Relaxed structures: CdS/Hg0.6875Cd0.3125S on CdS(001)

Each layer is strained to the substrate's lattice, and an alloy is one quasirandom cell.

Bulk Hg0.6875Cd0.3125S, strained in its (001) plane (5 Cd, 11 Hg and 16 S atoms), relaxed in r2SCAN+rVV10:
32
Lattice="8.2915 0 0 0 8.2915 0 0 0 11.8878" pbc="T T T"
Hg -0.001 4.15 0.729
Hg 4.148 4.151 0.728
Cd 4.145 8.289 0.736
Hg 8.289 8.288 0.731
S 2.083 0 2.213
S 6.205 0 2.216
S 2.073 4.146 2.22
S 6.22 4.146 2.225
Hg 2.076 2.07 3.715
Hg 6.214 2.07 3.717
Hg 2.076 6.221 3.713
Hg 6.214 6.222 3.715
S 0 2.073 5.207
S 4.145 2.082 5.22
S 4.146 6.205 5.217
S 8.291 6.219 5.203
Cd 4.149 4.144 6.695
Hg 8.287 4.147 6.703
Hg 4.15 8.288 6.698
Hg 8.288 8.29 6.699
S 6.219 0 8.202
S 6.2 4.147 8.189
S 2.089 4.16 8.176
S 2.073 8.277 8.188
Hg 2.082 2.076 9.659
Cd 6.216 2.078 9.654
Cd 2.078 6.214 9.664
Cd 6.213 6.214 9.659
S 4.164 2.058 11.145
S 8.28 2.074 11.126
S 4.146 6.237 11.131
S 8.291 6.218 11.113

A superlattice of the two layers (30 Cd, 18 Hg and 48 S atoms), relaxed in r2SCAN:
96
Lattice="8.2915 0 0 0 8.2915 0 0 0 35.4207" pbc="T T T"
Cd 0 0.001 0.736
Cd 4.145 0.001 0.738
Cd 0 4.146 0.733
Cd 4.145 4.146 0.735
S 2.072 0.001 2.201
S 6.219 0 2.2
S 2.072 4.146 2.2
S 6.219 4.146 2.199
Cd 2.072 2.074 3.665
Cd 6.219 2.074 3.664
Cd 2.073 6.219 3.664
Cd 6.219 6.219 3.664
S 0 2.073 5.129
S 4.146 2.073 5.128
S 0 6.219 5.129
S 4.146 6.219 5.128
Cd 0 0 6.593
Cd 4.146 0 6.593
Cd 0 4.146 6.592
Cd 4.146 4.146 6.592
S 2.073 0 8.057
S 6.219 0 8.058
S 2.073 4.146 8.057
S 6.219 4.146 8.057
Cd 2.072 2.074 9.521
Cd 6.219 2.074 9.521
Cd 2.072 6.218 9.521
Cd 6.219 6.218 9.521
S 0 2.075 10.986
S 4.146 2.074 10.984
S 0 6.217 10.986
S 4.146 6.218 10.984
Cd 0 0 12.447
Cd 4.146 0 12.446
Cd 4.146 4.146 12.449
Cd 0 4.146 12.453
S 2.073 0 13.91
S 6.218 0 13.91
S 2.075 4.145 13.916
S 6.216 4.145 13.916
Cd 2.079 2.071 15.377
Cd 6.213 2.071 15.377
Cd 2.078 6.22 15.375
Cd 6.213 6.22 15.375
S 0 2.072 16.829
S 4.145 2.053 16.845
S 0 6.219 16.828
S 4.146 6.24 16.845
Cd 4.144 0.001 18.338
Hg 0 4.146 18.323
Hg 4.146 4.147 18.317
Hg 8.29 8.291 18.328
S 2.082 0 19.813
S 6.208 0.001 19.812
S 2.074 4.144 19.818
S 6.218 4.143 19.817
Hg 2.075 2.069 21.313
Hg 6.215 2.069 21.312
Hg 2.076 6.22 21.309
Hg 6.215 6.22 21.307
S 4.146 2.079 22.815
S 8.291 2.072 22.804
S 4.147 6.205 22.81
S 8.29 6.218 22.798
Cd 4.148 4.143 24.287
Hg 8.287 4.147 24.3
Hg 4.15 8.287 24.292
Hg 8.288 8.289 24.295
S 6.199 4.147 25.782
S 2.09 4.159 25.77
S 2.073 8.275 25.784
S 6.219 8.291 25.797
Cd 6.217 2.08 27.246
Hg 2.084 2.075 27.254
Cd 2.078 6.21 27.261
Cd 6.212 6.212 27.253
S 4.166 2.06 28.74
S 8.281 2.076 28.72
S 4.146 6.236 28.727
S 8.289 6.216 28.708
Hg -0.001 4.15 30.214
Hg 4.148 4.152 30.211
Cd 4.144 8.289 30.218
Hg 8.288 8.288 30.211
S 2.081 0 31.692
S 6.207 0 31.697
S 2.073 4.147 31.705
S 6.22 4.149 31.712
Hg 2.073 2.069 33.195
Hg 6.218 2.069 33.198
Hg 2.073 6.224 33.196
Hg 6.218 6.225 33.201
S 0 2.072 34.694
S 4.144 2.072 34.697
S 0.001 6.221 34.696
S 4.144 6.221 34.699
